Relaxed crystal structures

GdCuGaGe24Si32P5 (P1), relaxed in r2SCAN:
{"group": "P1", "cell": {"a": 13.547, "b": 10.379, "c": 10.259, "alpha": 81.99, "beta": 84.26, "gamma": 71.05}, "sites": [["Gd", "1a", 0.026, 0.0054, 1.0731], ["Cu", "1a", 0.5009, 0.0017, 0.9978], ["Ga", "1a", 0.2468, 0.6764, 0.9228], ["Ge", "1a", 0.1792, 0.7978, 0.3347], ["Ge", "1a", 0.6721, 0.8008, 0.3498], ["Ge", "1a", 0.1788, 0.669, 0.7151], ["Ge", "1a", 0.6776, 0.6719, 0.7202], ["Ge", "1a", 0.1847, 0.2918, 0.8486], ["Ge", "1a", 0.6837, 0.2846, 0.8508], ["Ge", "1a", 0.2432, 0.181, 0.4199], ["Ge", "1a", 0.7433, 0.1828, 0.4231], ["Ge", "1a", 0.2454, 0.5546, 0.2977], ["Ge", "1a", 0.744, 0.5608, 0.3022], ["Ge", "1a", 0.2562, 0.0564, 0.7885], ["Ge", "1a", 0.7567, 0.0434, 0.8053], ["Ge", "1a", 0.4345, 0.6075, 0.9119], ["Ge", "1a", 0.9286, 0.6176, 0.9109], ["Ge", "1a", 0.4297, 0.3521, 0.6599], ["Ge", "1a", 0.9288, 0.3512, 0.6566], ["Ge", "1a", 0.4454, 0.9798, 0.7956], ["Ge", "1a", 0.9479, 0.9787, 0.8144], ["Ge", "1a", 0.4923, 0.37, 0.8703], ["Ge", "1a", 0.99, 0.3799, 0.8634], ["Ge", "1a", 0.496, 0.1166, 0.6047], ["Ge", "1a", 0.9948, 0.1115, 0.6103], ["Ge", "1a", 0.4915, 0.4999, 0.4863], ["Ge", "1a", 0.9955, 0.5019, 0.4916], ["Si", "1a", 0.1818, 0.0382, 0.5919], ["Si", "1a", 0.6836, 0.0408, 0.599], ["Si", "1a", 0.1794, 0.5414, 0.095], ["Si", "1a", 0.6738, 0.5556, 0.0984], ["Si", "1a", 0.182, 0.165, 0.2094], ["Si", "1a", 0.6785, 0.1691, 0.2139], ["Si", "1a", 0.1829, 0.415, 0.4714], ["Si", "1a", 0.679, 0.4195, 0.4727], ["Si", "1a", 0.2419, 0.4341, 0.6716], ["Si", "1a", 0.742, 0.4315, 0.6767], ["Si", "1a", 0.2427, 0.8099, 0.5436], ["Si", "1a", 0.7457, 0.813, 0.5501], ["Si", "1a", 0.2497, 0.3099, 0.0521], ["Si", "1a", 0.7377, 0.3238, 0.0533], ["Si", "1a", 0.257, 0.9309, 0.1627], ["Si", "1a", 0.7409, 0.9306, 0.1716], ["Si", "1a", 0.4281, 0.7339, 0.5362], ["Si", "1a", 0.9292, 0.7363, 0.5412], ["Si", "1a", 0.4327, 0.1051, 0.3982], ["Si", "1a", 0.9314, 0.1006, 0.4002], ["Si", "1a", 0.4393, 0.8634, 0.1542], ["Si", "1a", 0.9203, 0.8295, 0.1735], ["Si", "1a", 0.4344, 0.4793, 0.2786], ["Si", "1a", 0.9314, 0.4779, 0.291], ["Si", "1a", 0.4853, 0.8717, 0.3646], ["Si", "1a", 0.9883, 0.8656, 0.3635], ["Si", "1a", 0.4893, 0.7511, 0.7377], ["Si", "1a", 0.992, 0.7576, 0.7384], ["Si", "1a", 0.49, 0.6316, 0.1171], ["Si", "1a", 0.9945, 0.6078, 0.1217], ["Si", "1a", 0.4912, 0.249, 0.2291], ["Si", "1a", 0.9924, 0.2523, 0.2397], ["P", "1a", 0.2128, 0.9075, 0.9597], ["P", "1a", 0.6751, 0.9192, 0.9756], ["P", "1a", 0.7389, 0.6939, 0.9311], ["P", "1a", 0.4323, 0.2243, 0.0356], ["P", "1a", 0.9145, 0.271, 0.0437]]}

ScCuGaGe24Si32P5 (P1), no spin, relaxed in r2SCAN:
{"group": "P1", "cell": {"a": 13.528, "b": 10.35, "c": 10.319, "alpha": 81.72, "beta": 83.79, "gamma": 70.94}, "sites": [["Sc", "1a", 0.0062, 0.0062, 0.9999], ["Cu", "1a", 0.5004, 0.0011, 0.9984], ["Ga", "1a", 0.243, 0.6824, 0.9278], ["Ge", "1a", 0.1805, 0.7979, 0.3408], ["Ge", "1a", 0.6743, 0.8004, 0.3467], ["Ge", "1a", 0.1794, 0.6697, 0.7196], ["Ge", "1a", 0.6775, 0.6717, 0.7198], ["Ge", "1a", 0.1852, 0.2921, 0.8515], ["Ge", "1a", 0.682, 0.2867, 0.8509], ["Ge", "1a", 0.2432, 0.182, 0.4225], ["Ge", "1a", 0.7424, 0.1829, 0.4221], ["Ge", "1a", 0.2454, 0.5556, 0.3], ["Ge", "1a", 0.7448, 0.5596, 0.3004], ["Ge", "1a", 0.2522, 0.0547, 0.7954], ["Ge", "1a", 0.747, 0.0465, 0.8], ["Ge", "1a", 0.4319, 0.6109, 0.9132], ["Ge", "1a", 0.9287, 0.6164, 0.9123], ["Ge", "1a", 0.4292, 0.3524, 0.6604], ["Ge", "1a", 0.9287, 0.3526, 0.6572], ["Ge", "1a", 0.443, 0.979, 0.7984], ["Ge", "1a", 0.9368, 0.9751, 0.7816], ["Ge", "1a", 0.4897, 0.3724, 0.8708], ["Ge", "1a", 0.9904, 0.3775, 0.8648], ["Ge", "1a", 0.4915, 0.1164, 0.6047], ["Ge", "1a", 0.995, 0.1168, 0.6006], ["Ge", "1a", 0.4915, 0.5001, 0.4862], ["Ge", "1a", 0.9954, 0.4991, 0.4862], ["Si", "1a", 0.1824, 0.0376, 0.5951], ["Si", "1a", 0.6787, 0.0408, 0.5951], ["Si", "1a", 0.1796, 0.5419, 0.0983], ["Si", "1a", 0.6755, 0.5536, 0.0974], ["Si", "1a", 0.183, 0.1654, 0.2143], ["Si", "1a", 0.6787, 0.1687, 0.2133], ["Si", "1a", 0.1833, 0.4157, 0.474], ["Si", "1a", 0.679, 0.4194, 0.4722], ["Si", "1a", 0.2413, 0.4351, 0.6738], ["Si", "1a", 0.7415, 0.4314, 0.6756], ["Si", "1a", 0.2441, 0.8088, 0.5468], ["Si", "1a", 0.7454, 0.8119, 0.5479], ["Si", "1a", 0.2495, 0.3101, 0.0548], ["Si", "1a", 0.7403, 0.3204, 0.0521], ["Si", "1a", 0.2537, 0.9326, 0.1708], ["Si", "1a", 0.7458, 0.9309, 0.1692], ["Si", "1a", 0.4298, 0.7343, 0.5367], ["Si", "1a", 0.9292, 0.7334, 0.5331], ["Si", "1a", 0.4321, 0.105, 0.3981], ["Si", "1a", 0.9309, 0.1033, 0.3971], ["Si", "1a", 0.4373, 0.8632, 0.1549], ["Si", "1a", 0.929, 0.843, 0.1679], ["Si", "1a", 0.4347, 0.4792, 0.2793], ["Si", "1a", 0.9324, 0.4764, 0.2858], ["Si", "1a", 0.4864, 0.8716, 0.3623], ["Si", "1a", 0.9912, 0.8693, 0.3623], ["Si", "1a", 0.4892, 0.7511, 0.738], ["Si", "1a", 0.992, 0.747, 0.7296], ["Si", "1a", 0.4907, 0.6309, 0.1167], ["Si", "1a", 0.9942, 0.6151, 0.1211], ["Si", "1a", 0.4912, 0.249, 0.2292], ["Si", "1a", 0.9946, 0.2484, 0.2357], ["P", "1a", 0.2015, 0.9146, 0.9738], ["P", "1a", 0.6751, 0.9186, 0.9766], ["P", "1a", 0.7392, 0.6934, 0.93], ["P", "1a", 0.4321, 0.2244, 0.0369], ["P", "1a", 0.9197, 0.2571, 0.0436]]}

GdCuGe24Si32P5H (P1), relaxed in r2SCAN:
{"group": "P1", "cell": {"a": 13.405, "b": 10.338, "c": 10.28, "alpha": 81.89, "beta": 83.56, "gamma": 70.82}, "sites": [["Gd", "1a", 0.0846, 0.977, 1.0149], ["Cu", "1a", 0.4997, 0.0011, 0.9957], ["H", "1a", 0.2505, 0.9056, 0.0536], ["Ge", "1a", 0.1789, 0.7952, 0.3461], ["Ge", "1a", 0.6821, 0.8001, 0.3479], ["Ge", "1a", 0.1805, 0.6656, 0.7225], ["Ge", "1a", 0.6738, 0.6725, 0.7233], ["Ge", "1a", 0.1859, 0.285, 0.842], ["Ge", "1a", 0.6809, 0.2898, 0.851], ["Ge", "1a", 0.2445, 0.1837, 0.4178], ["Ge", "1a", 0.7418, 0.1823, 0.4222], ["Ge", "1a", 0.2462, 0.5572, 0.2911], ["Ge", "1a", 0.7455, 0.5604, 0.298], ["Ge", "1a", 0.2343, 0.0413, 0.8042], ["Ge", "1a", 0.7549, 0.0466, 0.8038], ["Ge", "1a", 0.4192, 0.6174, 0.9165], ["Ge", "1a", 0.9284, 0.6144, 0.9104], ["Ge", "1a", 0.4304, 0.3514, 0.66], ["Ge", "1a", 0.9294, 0.3513, 0.6566], ["Ge", "1a", 0.4276, 0.9844, 0.8031], ["Ge", "1a", 0.9491, 0.9787, 0.8035], ["Ge", "1a", 0.4856, 0.3753, 0.8722], ["Ge", "1a", 0.9904, 0.3752, 0.865], ["Ge", "1a", 0.4914, 0.1131, 0.6117], ["Ge", "1a", 0.9941, 0.114, 0.6019], ["Ge", "1a", 0.4922, 0.5004, 0.4868], ["Ge", "1a", 0.9942, 0.5, 0.4857], ["Si", "1a", 0.1822, 0.0447, 0.5908], ["Si", "1a", 0.6814, 0.0403, 0.6003], ["Si", "1a", 0.1822, 0.5388, 0.0864], ["Si", "1a", 0.6767, 0.5515, 0.0939], ["Si", "1a", 0.1827, 0.169, 0.2096], ["Si", "1a", 0.6809, 0.1681, 0.2116], ["Si", "1a", 0.1829, 0.4186, 0.467], ["Si", "1a", 0.6806, 0.4194, 0.4711], ["Si", "1a", 0.2424, 0.4326, 0.67], ["Si", "1a", 0.741, 0.4332, 0.6754], ["Si", "1a", 0.2441, 0.8127, 0.5511], ["Si", "1a", 0.7468, 0.8115, 0.5529], ["Si", "1a", 0.2508, 0.3063, 0.0443], ["Si", "1a", 0.7455, 0.3165, 0.0502], ["Si", "1a", 0.2649, 0.9304, 0.1919], ["Si", "1a", 0.7499, 0.9311, 0.1659], ["Si", "1a", 0.4307, 0.7344, 0.5376], ["Si", "1a", 0.9321, 0.7344, 0.5357], ["Si", "1a", 0.435, 0.1055, 0.4], ["Si", "1a", 0.9312, 0.103, 0.397], ["Si", "1a", 0.4474, 0.8618, 0.1611], ["Si", "1a", 0.9351, 0.8514, 0.1517], ["Si", "1a", 0.4359, 0.4778, 0.2802], ["Si", "1a", 0.935, 0.4769, 0.2814], ["Si", "1a", 0.494, 0.8708, 0.3682], ["Si", "1a", 0.9879, 0.8702, 0.3572], ["Si", "1a", 0.4822, 0.757, 0.7412], ["Si", "1a", 0.991, 0.7545, 0.7353], ["Si", "1a", 0.4887, 0.6316, 0.1187], ["Si", "1a", 0.9944, 0.6195, 0.1164], ["Si", "1a", 0.493, 0.248, 0.2285], ["Si", "1a", 0.9927, 0.2479, 0.2311], ["P", "1a", 0.6755, 0.92, 0.9755], ["P", "1a", 0.2287, 0.6939, 0.9306], ["P", "1a", 0.7388, 0.6946, 0.9296], ["P", "1a", 0.4332, 0.2226, 0.0364], ["P", "1a", 0.9267, 0.2389, 0.037]]}

GdCuGe24Si32P5H (P1), relaxed in HSEsol:
{"group": "P1", "cell": {"a": 13.299, "b": 10.297, "c": 10.225, "alpha": 81.17, "beta": 83.47, "gamma": 70.63}, "sites": [["Gd", "1a", 0.0868, 0.9741, 0.0208], ["Cu", "1a", 0.5, 0.0025, 0.9938], ["H", "1a", 0.2543, 0.9161, 0.0481], ["Ge", "1a", 0.1777, 0.7956, 0.3418], ["Ge", "1a", 0.6827, 0.8003, 0.3483], ["Ge", "1a", 0.1805, 0.6656, 0.7222], ["Ge", "1a", 0.6731, 0.6718, 0.7232], ["Ge", "1a", 0.1857, 0.2826, 0.8415], ["Ge", "1a", 0.6816, 0.2883, 0.8518], ["Ge", "1a", 0.2455, 0.1854, 0.4184], ["Ge", "1a", 0.7403, 0.1819, 0.4218], ["Ge", "1a", 0.2461, 0.5575, 0.2896], ["Ge", "1a", 0.7454, 0.5612, 0.2984], ["Ge", "1a", 0.2313, 0.0386, 0.8039], ["Ge", "1a", 0.7583, 0.045, 0.8055], ["Ge", "1a", 0.4178, 0.6183, 0.9178], ["Ge", "1a", 0.9278, 0.6132, 0.9097], ["Ge", "1a", 0.4308, 0.3515, 0.6618], ["Ge", "1a", 0.9291, 0.3508, 0.6568], ["Ge", "1a", 0.425, 0.9834, 0.8043], ["Ge", "1a", 0.9538, 0.9775, 0.806], ["Ge", "1a", 0.486, 0.3766, 0.8731], ["Ge", "1a", 0.9905, 0.3745, 0.8646], ["Ge", "1a", 0.4912, 0.1133, 0.6152], ["Ge", "1a", 0.9935, 0.1148, 0.6009], ["Ge", "1a", 0.4922, 0.5001, 0.4871], ["Ge", "1a", 0.9943, 0.5008, 0.487], ["Si", "1a", 0.1817, 0.0443, 0.5885], ["Si", "1a", 0.6823, 0.0398, 0.6032], ["Si", "1a", 0.1819, 0.5378, 0.0855], ["Si", "1a", 0.6771, 0.5518, 0.0937], ["Si", "1a", 0.1833, 0.1706, 0.2112], ["Si", "1a", 0.681, 0.1678, 0.2103], ["Si", "1a", 0.1831, 0.4196, 0.4672], ["Si", "1a", 0.6806, 0.4185, 0.4707], ["Si", "1a", 0.2425, 0.4326, 0.6709], ["Si", "1a", 0.7406, 0.4328, 0.6754], ["Si", "1a", 0.243, 0.8127, 0.5479], ["Si", "1a", 0.7468, 0.8117, 0.5536], ["Si", "1a", 0.2511, 0.3059, 0.0426], ["Si", "1a", 0.7471, 0.3168, 0.05], ["Si", "1a", 0.2668, 0.9328, 0.1911], ["Si", "1a", 0.7488, 0.9313, 0.164], ["Si", "1a", 0.4301, 0.7336, 0.5376], ["Si", "1a", 0.9323, 0.735, 0.5361], ["Si", "1a", 0.4363, 0.1063, 0.4017], ["Si", "1a", 0.9298, 0.1028, 0.3968], ["Si", "1a", 0.4498, 0.8615, 0.1624], ["Si", "1a", 0.9342, 0.851, 0.1485], ["Si", "1a", 0.4359, 0.4778, 0.2808], ["Si", "1a", 0.935, 0.4767, 0.2833], ["Si", "1a", 0.4945, 0.8716, 0.3701], ["Si", "1a", 0.9863, 0.8711, 0.3549], ["Si", "1a", 0.481, 0.7569, 0.7417], ["Si", "1a", 0.9913, 0.7551, 0.7362], ["Si", "1a", 0.4888, 0.6323, 0.1191], ["Si", "1a", 0.9941, 0.6185, 0.1158], ["Si", "1a", 0.4932, 0.2487, 0.2283], ["Si", "1a", 0.9931, 0.2482, 0.2335], ["P", "1a", 0.6767, 0.9184, 0.9728], ["P", "1a", 0.2277, 0.695, 0.9301], ["P", "1a", 0.7387, 0.6945, 0.9284], ["P", "1a", 0.433, 0.2243, 0.0364], ["P", "1a", 0.9284, 0.2381, 0.0387]]}

GdCuAuGe24Si32P5 (P1), relaxed in r2SCAN:
{"group": "P1", "cell": {"a": 13.42, "b": 10.389, "c": 10.331, "alpha": 81.69, "beta": 83.89, "gamma": 71.48}, "sites": [["Gd", "1a", 0.046, 1.0278, 1.014], ["Cu", "1a", 0.5006, -0.0016, 0.9977], ["Au", "1a", 0.2414, 0.8589, 0.9738], ["Ge", "1a", 0.1801, 0.7958, 0.3532], ["Ge", "1a", 0.6786, 0.8018, 0.3467], ["Ge", "1a", 0.1822, 0.6571, 0.7186], ["Ge", "1a", 0.6749, 0.6725, 0.7226], ["Ge", "1a", 0.1843, 0.2875, 0.8464], ["Ge", "1a", 0.6848, 0.2844, 0.8494], ["Ge", "1a", 0.2419, 0.1826, 0.4168], ["Ge", "1a", 0.7417, 0.1841, 0.4219], ["Ge", "1a", 0.2457, 0.559, 0.2956], ["Ge", "1a", 0.7446, 0.5627, 0.2984], ["Ge", "1a", 0.2406, 0.0509, 0.7959], ["Ge", "1a", 0.7542, 0.0442, 0.8018], ["Ge", "1a", 0.4351, 0.5984, 0.9113], ["Ge", "1a", 0.9281, 0.6206, 0.9114], ["Ge", "1a", 0.4301, 0.3481, 0.657], ["Ge", "1a", 0.9286, 0.3546, 0.6559], ["Ge", "1a", 0.4343, 0.983, 0.7995], ["Ge", "1a", 0.9462, 0.9809, 0.797], ["Ge", "1a", 0.4925, 0.3616, 0.868], ["Ge", "1a", 0.9884, 0.3842, 0.8635], ["Ge", "1a", 0.4925, 0.1121, 0.6053], ["Ge", "1a", 0.9942, 0.1182, 0.6012], ["Ge", "1a", 0.4918, 0.5002, 0.4856], ["Ge", "1a", 0.9943, 0.505, 0.4876], ["Si", "1a", 0.1822, 0.0422, 0.5907], ["Si", "1a", 0.6812, 0.0403, 0.5973], ["Si", "1a", 0.1837, 0.5299, 0.0938], ["Si", "1a", 0.6711, 0.5575, 0.0964], ["Si", "1a", 0.1812, 0.1616, 0.2123], ["Si", "1a", 0.679, 0.1686, 0.2128], ["Si", "1a", 0.1823, 0.4151, 0.4662], ["Si", "1a", 0.68, 0.4202, 0.4711], ["Si", "1a", 0.2418, 0.4275, 0.6674], ["Si", "1a", 0.7409, 0.4336, 0.6752], ["Si", "1a", 0.2456, 0.8091, 0.5564], ["Si", "1a", 0.7461, 0.8123, 0.5515], ["Si", "1a", 0.25, 0.3002, 0.0506], ["Si", "1a", 0.7346, 0.326, 0.0524], ["Si", "1a", 0.2499, 0.9286, 0.1825], ["Si", "1a", 0.7509, 0.9319, 0.1672], ["Si", "1a", 0.4314, 0.7336, 0.5363], ["Si", "1a", 0.9311, 0.7377, 0.5379], ["Si", "1a", 0.4321, 0.1039, 0.3968], ["Si", "1a", 0.9304, 0.1058, 0.3969], ["Si", "1a", 0.4342, 0.8657, 0.1573], ["Si", "1a", 0.9367, 0.8524, 0.1579], ["Si", "1a", 0.4351, 0.4775, 0.2791], ["Si", "1a", 0.9339, 0.4839, 0.2844], ["Si", "1a", 0.4897, 0.8711, 0.3619], ["Si", "1a", 0.9901, 0.8716, 0.3622], ["Si", "1a", 0.4847, 0.7545, 0.7392], ["Si", "1a", 0.9932, 0.7559, 0.7361], ["Si", "1a", 0.4853, 0.6348, 0.1181], ["Si", "1a", 0.9961, 0.6225, 0.1168], ["Si", "1a", 0.4914, 0.2478, 0.2285], ["Si", "1a", 0.9917, 0.2565, 0.2367], ["P", "1a", 0.676, 0.9198, 0.9768], ["P", "1a", 0.2493, 0.6473, 0.9219], ["P", "1a", 0.7382, 0.6957, 0.9307], ["P", "1a", 0.4329, 0.2193, 0.0368], ["P", "1a", 0.9109, 0.2773, 0.0461]]}

NaGdCuGe24Si32P5 (P1), relaxed in r2SCAN:
{"group": "P1", "cell": {"a": 13.388, "b": 10.365, "c": 10.365, "alpha": 81.88, "beta": 83.76, "gamma": 70.97}, "sites": [["Gd", "1a", 0.0849, 0.9819, 1.007], ["Cu", "1a", 0.4964, -0.0044, 0.9955], ["Na", "1a", 0.3376, 0.8577, 0.9626], ["Ge", "1a", 0.1778, 0.7976, 0.3567], ["Ge", "1a", 0.6813, 0.8014, 0.3471], ["Ge", "1a", 0.1808, 0.6668, 0.7256], ["Ge", "1a", 0.6747, 0.6725, 0.7237], ["Ge", "1a", 0.1843, 0.2942, 0.8437], ["Ge", "1a", 0.6845, 0.287, 0.8507], ["Ge", "1a", 0.2423, 0.1904, 0.4173], ["Ge", "1a", 0.7426, 0.1838, 0.4205], ["Ge", "1a", 0.2446, 0.5616, 0.296], ["Ge", "1a", 0.7451, 0.5616, 0.2988], ["Ge", "1a", 0.2329, 0.059, 0.7916], ["Ge", "1a", 0.7544, 0.0448, 0.8034], ["Ge", "1a", 0.427, 0.5998, 0.9129], ["Ge", "1a", 0.9283, 0.616, 0.9126], ["Ge", "1a", 0.4299, 0.353, 0.6565], ["Ge", "1a", 0.9294, 0.3522, 0.6571], ["Ge", "1a", 0.4329, 0.9941, 0.7868], ["Ge", "1a", 0.9482, 0.9778, 0.8001], ["Ge", "1a", 0.4902, 0.3619, 0.8691], ["Ge", "1a", 0.9886, 0.3777, 0.866], ["Ge", "1a", 0.4952, 0.1189, 0.5993], ["Ge", "1a", 0.9922, 0.1157, 0.6009], ["Ge", "1a", 0.4922, 0.5015, 0.4847], ["Ge", "1a", 0.9936, 0.5014, 0.4866], ["Si", "1a", 0.1805, 0.0491, 0.5859], ["Si", "1a", 0.6839, 0.041, 0.5976], ["Si", "1a", 0.1818, 0.5366, 0.0932], ["Si", "1a", 0.6768, 0.5518, 0.095], ["Si", "1a", 0.1831, 0.1677, 0.2148], ["Si", "1a", 0.6809, 0.1683, 0.2112], ["Si", "1a", 0.1826, 0.4218, 0.47], ["Si", "1a", 0.6806, 0.4202, 0.471], ["Si", "1a", 0.2415, 0.4372, 0.6708], ["Si", "1a", 0.7409, 0.4335, 0.6752], ["Si", "1a", 0.2435, 0.8138, 0.5577], ["Si", "1a", 0.746, 0.8118, 0.5526], ["Si", "1a", 0.2495, 0.3051, 0.0485], ["Si", "1a", 0.7458, 0.3168, 0.0508], ["Si", "1a", 0.2488, 0.9329, 0.1922], ["Si", "1a", 0.7513, 0.9313, 0.166], ["Si", "1a", 0.4301, 0.7346, 0.537], ["Si", "1a", 0.9309, 0.7346, 0.5373], ["Si", "1a", 0.4327, 0.1068, 0.3955], ["Si", "1a", 0.9314, 0.1046, 0.3959], ["Si", "1a", 0.437, 0.8639, 0.1678], ["Si", "1a", 0.9377, 0.8534, 0.1542], ["Si", "1a", 0.4348, 0.477, 0.2798], ["Si", "1a", 0.9345, 0.4786, 0.2827], ["Si", "1a", 0.4925, 0.8716, 0.368], ["Si", "1a", 0.9876, 0.8703, 0.3615], ["Si", "1a", 0.4838, 0.7557, 0.7385], ["Si", "1a", 0.9907, 0.7533, 0.7358], ["Si", "1a", 0.4889, 0.6298, 0.1197], ["Si", "1a", 0.9938, 0.6215, 0.1186], ["Si", "1a", 0.4926, 0.2478, 0.2263], ["Si", "1a", 0.9935, 0.2505, 0.2324], ["P", "1a", 0.6743, 0.9196, 0.9767], ["P", "1a", 0.2316, 0.6826, 0.9332], ["P", "1a", 0.7384, 0.695, 0.9308], ["P", "1a", 0.4324, 0.2187, 0.0365], ["P", "1a", 0.9271, 0.241, 0.0392]]}

EuCuSnGe24Si32P5 (P1), relaxed in r2SCAN:
{"group": "P1", "cell": {"a": 13.594, "b": 10.409, "c": 10.288, "alpha": 81.99, "beta": 84.29, "gamma": 70.96}, "sites": [["Eu", "1a", 0.0241, 0.0092, 0.0842], ["Cu", "1a", 0.5011, 0.0016, 0.9979], ["Sn", "1a", 0.247, 0.6772, 0.9213], ["Ge", "1a", 0.1779, 0.799, 0.3331], ["Ge", "1a", 0.6715, 0.8014, 0.3499], ["Ge", "1a", 0.1729, 0.6697, 0.7013], ["Ge", "1a", 0.6791, 0.6717, 0.7194], ["Ge", "1a", 0.1834, 0.2931, 0.8485], ["Ge", "1a", 0.6857, 0.283, 0.8509], ["Ge", "1a", 0.2431, 0.1811, 0.4192], ["Ge", "1a", 0.7435, 0.1827, 0.4228], ["Ge", "1a", 0.2456, 0.5545, 0.3013], ["Ge", "1a", 0.7436, 0.5612, 0.3032], ["Ge", "1a", 0.2582, 0.0595, 0.7841], ["Ge", "1a", 0.7577, 0.042, 0.8045], ["Ge", "1a", 0.447, 0.6028, 0.9109], ["Ge", "1a", 0.9286, 0.6168, 0.9103], ["Ge", "1a", 0.4298, 0.3526, 0.659], ["Ge", "1a", 0.9289, 0.35, 0.6563], ["Ge", "1a", 0.4464, 0.9815, 0.7946], ["Ge", "1a", 0.9485, 0.9795, 0.8162], ["Ge", "1a", 0.4947, 0.3659, 0.8695], ["Ge", "1a", 0.9884, 0.3795, 0.8635], ["Ge", "1a", 0.497, 0.117, 0.6035], ["Ge", "1a", 0.9934, 0.1104, 0.6096], ["Ge", "1a", 0.4918, 0.5002, 0.486], ["Ge", "1a", 0.9946, 0.5021, 0.4926], ["Si", "1a", 0.1803, 0.0399, 0.5909], ["Si", "1a", 0.6839, 0.0413, 0.5986], ["Si", "1a", 0.1751, 0.5336, 0.1053], ["Si", "1a", 0.6739, 0.5554, 0.0995], ["Si", "1a", 0.1808, 0.165, 0.2107], ["Si", "1a", 0.679, 0.1688, 0.2136], ["Si", "1a", 0.1819, 0.414, 0.4721], ["Si", "1a", 0.6791, 0.4193, 0.4728], ["Si", "1a", 0.2422, 0.4319, 0.6709], ["Si", "1a", 0.742, 0.4311, 0.6765], ["Si", "1a", 0.2427, 0.8126, 0.54], ["Si", "1a", 0.7453, 0.8138, 0.5493], ["Si", "1a", 0.2499, 0.3064, 0.0524], ["Si", "1a", 0.7376, 0.3246, 0.0537], ["Si", "1a", 0.258, 0.9322, 0.1639], ["Si", "1a", 0.7408, 0.93, 0.172], ["Si", "1a", 0.4278, 0.7339, 0.5358], ["Si", "1a", 0.9283, 0.7361, 0.5413], ["Si", "1a", 0.4323, 0.1056, 0.3984], ["Si", "1a", 0.9314, 0.1, 0.3993], ["Si", "1a", 0.4391, 0.865, 0.1554], ["Si", "1a", 0.9183, 0.8265, 0.1773], ["Si", "1a", 0.4344, 0.4786, 0.2788], ["Si", "1a", 0.9307, 0.4767, 0.2932], ["Si", "1a", 0.4852, 0.8721, 0.3656], ["Si", "1a", 0.9868, 0.8643, 0.3646], ["Si", "1a", 0.491, 0.7534, 0.7349], ["Si", "1a", 0.9875, 0.7609, 0.7384], ["Si", "1a", 0.4908, 0.633, 0.1204], ["Si", "1a", 0.9904, 0.6075, 0.1232], ["Si", "1a", 0.4919, 0.2483, 0.2296], ["Si", "1a", 0.991, 0.2533, 0.2407], ["P", "1a", 0.2123, 0.9201, 0.9597], ["P", "1a", 0.6755, 0.9192, 0.9756], ["P", "1a", 0.7387, 0.6939, 0.9315], ["P", "1a", 0.4325, 0.2242, 0.0363], ["P", "1a", 0.9121, 0.2784, 0.0458]]}

GdCuGe24Si32BP5 (P1), relaxed in r2SCAN:
{"group": "P1", "cell": {"a": 13.46, "b": 10.309, "c": 10.212, "alpha": 82.03, "beta": 84.15, "gamma": 71.44}, "sites": [["Gd", "1a", 0.04, 0.0017, 0.0578], ["Cu", "1a", 0.5005, 0.001, 0.9975], ["B", "1a", 0.2177, 0.8869, 0.9688], ["Ge", "1a", 0.1799, 0.8001, 0.3372], ["Ge", "1a", 0.6736, 0.8012, 0.3497], ["Ge", "1a", 0.1805, 0.6674, 0.7259], ["Ge", "1a", 0.6754, 0.6725, 0.7222], ["Ge", "1a", 0.1847, 0.278, 0.851], ["Ge", "1a", 0.6822, 0.2876, 0.8506], ["Ge", "1a", 0.2424, 0.1779, 0.4216], ["Ge", "1a", 0.7428, 0.1831, 0.4232], ["Ge", "1a", 0.2461, 0.558, 0.2967], ["Ge", "1a", 0.746, 0.562, 0.2991], ["Ge", "1a", 0.2446, 0.0295, 0.8135], ["Ge", "1a", 0.7547, 0.0459, 0.8048], ["Ge", "1a", 0.4294, 0.6072, 0.9129], ["Ge", "1a", 0.9275, 0.6203, 0.91], ["Ge", "1a", 0.4302, 0.3498, 0.6587], ["Ge", "1a", 0.9292, 0.3535, 0.6566], ["Ge", "1a", 0.4352, 0.9826, 0.8003], ["Ge", "1a", 0.9461, 0.9853, 0.8116], ["Ge", "1a", 0.4898, 0.368, 0.8702], ["Ge", "1a", 0.9906, 0.3823, 0.8637], ["Ge", "1a", 0.4929, 0.1133, 0.6072], ["Ge", "1a", 0.9945, 0.1146, 0.6073], ["Ge", "1a", 0.4925, 0.5001, 0.4867], ["Ge", "1a", 0.9953, 0.504, 0.4896], ["Si", "1a", 0.1817, 0.0372, 0.5998], ["Si", "1a", 0.6813, 0.0413, 0.5998], ["Si", "1a", 0.1835, 0.5486, 0.0883], ["Si", "1a", 0.6738, 0.5554, 0.0959], ["Si", "1a", 0.1832, 0.1608, 0.2062], ["Si", "1a", 0.6783, 0.1702, 0.2135], ["Si", "1a", 0.1826, 0.416, 0.4703], ["Si", "1a", 0.6804, 0.4203, 0.4714], ["Si", "1a", 0.2427, 0.4277, 0.6768], ["Si", "1a", 0.7419, 0.4331, 0.6762], ["Si", "1a", 0.2432, 0.8101, 0.5479], ["Si", "1a", 0.7463, 0.8131, 0.552], ["Si", "1a", 0.2504, 0.3115, 0.0489], ["Si", "1a", 0.7395, 0.3231, 0.0524], ["Si", "1a", 0.2566, 0.921, 0.1489], ["Si", "1a", 0.7414, 0.9329, 0.1706], ["Si", "1a", 0.4284, 0.7339, 0.5371], ["Si", "1a", 0.9317, 0.7378, 0.5414], ["Si", "1a", 0.4319, 0.1047, 0.3985], ["Si", "1a", 0.9312, 0.1037, 0.3981], ["Si", "1a", 0.4375, 0.8637, 0.1542], ["Si", "1a", 0.9217, 0.8394, 0.1702], ["Si", "1a", 0.435, 0.4786, 0.2795], ["Si", "1a", 0.9354, 0.48, 0.2853], ["Si", "1a", 0.4857, 0.8714, 0.3641], ["Si", "1a", 0.989, 0.8688, 0.3626], ["Si", "1a", 0.4856, 0.7547, 0.7395], ["Si", "1a", 0.9917, 0.7619, 0.7413], ["Si", "1a", 0.4888, 0.6322, 0.1178], ["Si", "1a", 0.9962, 0.6177, 0.1168], ["Si", "1a", 0.4912, 0.2488, 0.2296], ["Si", "1a", 0.9934, 0.2528, 0.2352], ["P", "1a", 0.6741, 0.9208, 0.9757], ["P", "1a", 0.2438, 0.7019, 0.931], ["P", "1a", 0.7382, 0.6959, 0.9307], ["P", "1a", 0.432, 0.2224, 0.0366], ["P", "1a", 0.9169, 0.2667, 0.0397]]}
